Relaxed structures from a DFT study of one Ta atom on free-standing monolayer 1H-WSe2 with two neighbouring empty Se columns

They can include metastable forms and reference structures, such as a clean host or a free molecule. Learned potentials proposed many of the starting structures, and made any amorphous part.

A slab (Se50TaW27, net moment 3 μB), relaxed in r2SCAN+rVV10:
78
Lattice="14.8463 8.5715 0 -14.8463 8.5715 0 0 0 17" pbc="T T F"
Se -2.414 4.307 6.805
Se 0.765 4.251 6.795
Se -0.808 7.159 6.848
Se -2.451 10.023 6.842
Se 0.867 9.998 6.845
Se -0.719 12.911 6.831
Se 2.452 12.913 6.849
Se -2.255 15.781 6.758
Se 4.098 4.205 6.881
Se -5.749 4.268 6.876
Se -10.867 7.15 6.882
Se -7.47 7.145 6.875
Se 2.502 7.114 6.855
Se 5.827 7.128 6.882
Se -4.129 7.157 6.853
Se 9.206 7.178 6.903
Se -12.623 9.831 6.875
Se -9.159 9.987 6.893
Se -5.789 10.012 6.87
Se 4.165 9.998 6.869
Se 7.509 9.997 6.89
Se 10.914 10.012 6.882
Se -7.403 12.858 6.878
Se -4.063 12.883 6.85
Se 5.772 12.857 6.881
W -0.448 16.307 8.385
W 0.608 2.35 8.494
W -2.305 2.432 8.537
W -7.419 5.236 8.535
W -4.096 5.245 8.508
W -0.812 5.237 8.499
W 2.449 5.191 8.504
W 5.776 5.209 8.534
W -12.644 7.923 8.528
W -9.148 8.084 8.54
W -5.79 8.098 8.524
W -2.465 8.116 8.509
W 0.853 8.093 8.509
W 4.154 8.081 8.527
W 7.503 8.091 8.545
W 10.947 8.12 8.536
W -10.863 10.868 8.539
W -7.453 10.948 8.535
W 5.817 10.944 8.539
W 9.183 10.939 8.547
W -4.097 10.972 8.514
W -0.778 10.966 8.502
W 2.494 10.965 8.517
W -5.707 13.818 8.527
W 4.085 13.821 8.533
W -2.36 13.855 8.479
W 0.847 13.969 8.502
Ta -0.85 1.014 10.127
Se 2.136 1.234 10.242
Se 0.787 4.21 10.168
Se 4.08 4.225 10.171
Se -5.736 4.288 10.184
Se -2.435 4.295 10.189
Se -10.874 7.144 10.193
Se -7.457 7.149 10.192
Se 2.487 7.107 10.172
Se 5.815 7.126 10.189
Se -4.116 7.156 10.174
Se -0.809 7.154 10.165
Se 9.218 7.162 10.176
Se -9.156 9.99 10.187
Se -5.771 10.013 10.178
Se -2.441 10.025 10.172
Se 0.854 9.998 10.173
Se 4.146 9.997 10.186
Se 7.502 9.998 10.201
Se 10.936 9.99 10.238
Se -7.396 12.86 10.188
Se -4.031 12.89 10.164
Se -0.727 12.914 10.157
Se 2.425 12.913 10.182
Se 5.768 12.861 10.192
Se -2.137 15.759 10.203

A slab (Se50TaW27, net moment 3 μB), relaxed in r2SCAN+rVV10:
78
Lattice="14.8463 8.5715 0 -14.8463 8.5715 0 0 0 17" pbc="T T F"
Se -2.442 4.221 6.849
Se -5.76 4.306 6.845
Se -10.789 7.092 6.796
Se 12.535 7.284 6.759
Se 7.45 9.992 6.842
Se 10.817 10.048 6.831
Se 5.79 12.847 6.848
Se 2.519 12.882 6.804
Se 2.198 1.28 6.875
Se 0.753 4.141 6.88
Se 4.065 4.201 6.892
Se -0.831 7.125 6.88
Se 2.448 7.085 6.874
Se 5.771 7.107 6.869
Se -7.44 7.165 6.855
Se -4.111 7.162 6.868
Se 9.121 7.166 6.85
Se -9.161 10.001 6.88
Se -5.765 10.037 6.882
Se 0.817 10.013 6.876
Se 4.129 9.972 6.852
Se -2.439 10.059 6.89
Se -7.417 12.858 6.877
Se -4.032 12.938 6.903
Se -0.725 12.999 6.881
W 13.896 8.585 8.387
W 0.535 2.216 8.527
W -2.33 2.304 8.502
W -7.417 5.247 8.509
W -4.109 5.232 8.516
W -0.84 5.182 8.532
W 2.422 5.162 8.54
W 5.75 5.198 8.534
W 9.108 5.275 8.527
W -12.514 7.908 8.495
W -9.132 8.081 8.504
W -5.777 8.111 8.527
W -2.465 8.12 8.539
W 0.82 8.083 8.535
W 4.113 8.063 8.524
W 7.448 8.092 8.514
W 10.814 8.155 8.479
W -10.871 10.856 8.538
W 5.792 10.934 8.508
W -7.453 10.952 8.534
W -4.093 11.007 8.544
W -0.787 11.038 8.546
W 2.489 10.956 8.508
W 9.103 10.969 8.502
W 4.124 13.804 8.5
W 0.949 13.912 8.536
W -2.347 13.975 8.535
Ta 0.447 15.876 10.128
Se 0.745 4.138 10.193
Se -2.455 4.199 10.182
Se 4.068 4.203 10.186
Se -5.766 4.295 10.173
Se 7.435 4.292 10.187
Se -10.813 7.131 10.168
Se -4.121 7.146 10.186
Se -0.83 7.12 10.191
Se 2.457 7.093 10.192
Se 5.781 7.122 10.177
Se -7.454 7.155 10.173
Se 9.142 7.191 10.164
Se 12.574 7.396 10.203
Se -12.714 9.79 10.241
Se -9.153 9.976 10.171
Se -5.773 10.027 10.188
Se 0.84 10.014 10.184
Se 4.134 9.983 10.174
Se 7.456 10 10.172
Se 10.816 10.04 10.157
Se -2.442 10.052 10.201
Se 5.786 12.849 10.165
Se 2.497 12.869 10.189
Se -4.04 12.956 10.176
Se -0.733 13.031 10.238

A slab (Se50TaW27, net moment 3 μB), relaxed in r2SCAN+rVV10:
78
Lattice="14.8463 8.5715 0 -14.8463 8.5715 0 0 0 17" pbc="T T F"
Se -2.466 4.472 6.566
Se -5.757 4.281 6.744
Se -10.773 7.066 6.708
Se -7.44 7.143 6.737
Se -4.14 7.238 6.721
Se -0.8 7.185 6.742
Se 2.547 12.818 6.711
Se 0.725 4.122 6.764
Se 4.06 4.175 6.784
Se 2.474 7.059 6.761
Se 5.809 7.088 6.785
Se 9.171 7.129 6.777
Se -12.692 9.789 6.846
Se 4.177 9.934 6.76
Se -9.168 9.973 6.773
Se 0.867 10.002 6.768
Se 7.512 9.972 6.781
Se 10.857 9.985 6.842
Se -5.783 10.058 6.758
Se -2.438 10.064 6.762
Se 5.807 12.805 6.763
Se -7.404 12.855 6.795
Se -4.009 12.949 6.835
Se -0.717 12.942 6.824
Se -1.991 15.975 7.116
W -2.485 2.827 8.376
W 2.405 5.135 8.424
W -7.4 5.234 8.408
W 5.741 5.173 8.437
W -4.13 5.335 8.382
W -0.854 5.254 8.395
W -12.427 7.814 8.44
W 4.135 8.03 8.426
W -9.114 8.052 8.402
W -5.796 8.137 8.399
W -2.469 8.139 8.403
W 0.854 8.085 8.415
W 7.492 8.056 8.447
W -10.878 10.832 8.428
W -7.469 10.934 8.426
W 2.546 10.913 8.427
W 5.825 10.893 8.43
W -4.103 10.985 8.436
W -0.767 10.971 8.442
W 9.16 10.967 8.425
W 4.141 13.765 8.421
W 0.425 2.288 8.458
W 10.74 7.999 8.541
W 1.033 13.741 8.47
W -5.728 13.827 8.474
W -2.353 13.845 8.559
W 13.163 9.216 8.938
Ta -0.074 15.902 9.079
Se 0.704 4.152 10.085
Se 4.046 4.172 10.078
Se -5.733 4.317 10.068
Se -10.758 7.085 10.113
Se -7.436 7.147 10.066
Se 2.465 7.061 10.079
Se 5.785 7.089 10.086
Se -4.145 7.22 10.063
Se -0.813 7.171 10.063
Se -12.714 9.771 10.055
Se 4.175 9.929 10.093
Se -9.166 9.953 10.067
Se -5.794 10.02 10.08
Se -2.444 10.023 10.089
Se 0.877 9.977 10.086
Se 7.512 9.986 10.091
Se 10.954 10.042 10.138
Se -7.438 12.826 10.095
Se -4.074 12.848 10.135
Se 5.822 12.819 10.073
Se -2.504 4.486 10.164
Se 9.071 7.121 10.185
Se 2.581 12.797 10.156
Se -0.669 12.869 10.163
Se -2.43 15.666 10.434

A slab (Se50TaW27, net moment 3 μB), relaxed in r2SCAN+rVV10:
78
Lattice="14.8463 8.5715 0 -14.8463 8.5715 0 0 0 17" pbc="T T F"
Se -2.209 15.846 6.744
Se 0.709 4.267 6.786
Se -2.449 4.375 6.779
Se -10.787 7.045 6.799
Se 2.487 7.088 6.848
Se -4.147 7.193 6.836
Se -0.829 7.185 6.841
Se 4.186 9.946 6.845
Se -5.82 10.029 6.848
Se 0.861 9.988 6.831
Se -2.456 10.054 6.824
Se 2.536 12.83 6.81
Se -4.016 12.922 6.845
Se -0.655 12.93 6.804
Se 4.008 4.107 6.892
Se -5.753 4.272 6.863
Se -7.471 7.14 6.86
Se 5.818 7.08 6.865
Se 9.219 7.177 6.884
Se -13.137 9.523 6.911
Se -9.28 9.948 6.906
Se 7.523 9.968 6.872
Se 10.904 10.049 6.883
Se -7.428 12.836 6.86
Se 5.827 12.795 6.851
Ta -0.246 16.592 8.235
W -2.256 13.912 8.447
W 0.402 2.494 8.545
W -2.362 2.57 8.547
W -7.412 5.221 8.522
W 2.4 5.166 8.503
W 5.733 5.158 8.511
W -4.124 5.286 8.498
W -0.852 5.279 8.511
W -12.483 7.592 8.519
W -9.169 8.029 8.526
W 4.155 8.043 8.51
W -5.808 8.119 8.506
W 0.842 8.093 8.5
W 7.504 8.062 8.524
W -2.482 8.152 8.495
W 10.949 8.15 8.526
W -11.046 10.759 8.537
W -7.506 10.929 8.509
W 2.524 10.91 8.496
W 5.838 10.898 8.522
W 9.172 10.947 8.541
W -4.105 10.993 8.489
W -0.772 10.992 8.483
W 4.167 13.736 8.515
W -5.707 13.819 8.5
W 1.01 13.891 8.473
W -1.023 1.054 10.021
Se 4.014 4.131 10.137
Se -9.261 9.958 10.143
Se -3.982 12.931 10.111
Se -0.667 12.949 10.141
Se -2.106 15.818 10.146
Se -5.744 4.298 10.18
Se 0.744 4.278 10.226
Se -2.487 4.385 10.215
Se -7.456 7.147 10.176
Se 2.479 7.094 10.16
Se 5.807 7.075 10.165
Se 9.221 7.149 10.153
Se -4.14 7.201 10.163
Se -0.833 7.202 10.165
Se -13.031 9.55 10.185
Se 4.164 9.948 10.174
Se -5.801 10.038 10.152
Se 0.85 9.999 10.154
Se 7.507 9.961 10.191
Se -2.45 10.066 10.151
Se -7.417 12.838 10.153
Se 2.5 12.828 10.173
Se 5.819 12.798 10.191
Se -10.793 7.029 10.256
Se 10.917 10.004 10.251

A slab (Se50TaW27, net moment 3 μB), relaxed in r2SCAN+rVV10:
78
Lattice="14.8463 8.5715 0 -14.8463 8.5715 0 0 0 17" pbc="T T F"
Se -2.423 15.666 6.566
Se -2.502 4.485 6.835
Se 9.074 7.121 6.814
Se 2.583 12.797 6.842
Se -0.667 12.867 6.837
Se 0.706 4.151 6.914
Se 4.048 4.171 6.92
Se -5.73 4.317 6.931
Se -10.754 7.084 6.885
Se -7.433 7.146 6.932
Se 2.467 7.06 6.919
Se 5.787 7.088 6.912
Se -4.143 7.22 6.936
Se -0.81 7.17 6.936
Se -12.714 9.769 6.943
Se 4.177 9.929 6.905
Se -9.164 9.952 6.931
Se -5.791 10.02 6.919
Se -2.442 10.022 6.909
Se 0.879 9.976 6.912
Se 7.515 9.985 6.908
Se 10.955 10.041 6.862
Se -7.435 12.825 6.904
Se -4.071 12.848 6.864
Se 5.824 12.818 6.925
Ta -0.072 15.907 7.925
W 13.164 9.217 8.065
W -2.35 13.844 8.441
W 0.427 2.287 8.542
W 10.742 7.997 8.459
W 1.034 13.742 8.528
W -5.725 13.826 8.524
W -2.483 2.828 8.624
W 2.408 5.134 8.575
W -7.398 5.233 8.591
W 5.743 5.172 8.562
W -4.128 5.335 8.617
W -0.851 5.254 8.605
W -12.423 7.812 8.558
W 4.137 8.029 8.573
W -9.111 8.051 8.597
W -5.794 8.136 8.6
W -2.467 8.138 8.596
W 0.856 8.084 8.584
W 7.494 8.056 8.552
W -10.876 10.83 8.57
W -7.466 10.934 8.573
W 2.548 10.913 8.572
W 5.828 10.892 8.569
W -4.1 10.985 8.563
W -0.765 10.97 8.557
W 9.161 10.967 8.574
W 4.143 13.764 8.578
Se -1.99 15.973 9.886
Se 0.728 4.121 10.236
Se 4.062 4.174 10.215
Se 2.477 7.058 10.237
Se 5.812 7.087 10.214
Se 9.173 7.128 10.222
Se -12.689 9.788 10.152
Se 4.179 9.934 10.238
Se -9.166 9.972 10.225
Se 0.869 10.001 10.23
Se 7.514 9.971 10.218
Se 10.859 9.984 10.157
Se -5.781 10.058 10.241
Se -2.436 10.064 10.237
Se 5.809 12.804 10.236
Se -7.402 12.855 10.204
Se -4.007 12.948 10.164
Se -0.714 12.941 10.175
Se -5.755 4.281 10.255
Se -10.769 7.065 10.291
Se -7.438 7.142 10.262
Se -4.138 7.238 10.278
Se -0.798 7.185 10.257
Se 2.549 12.818 10.287
Se -2.464 4.472 10.434
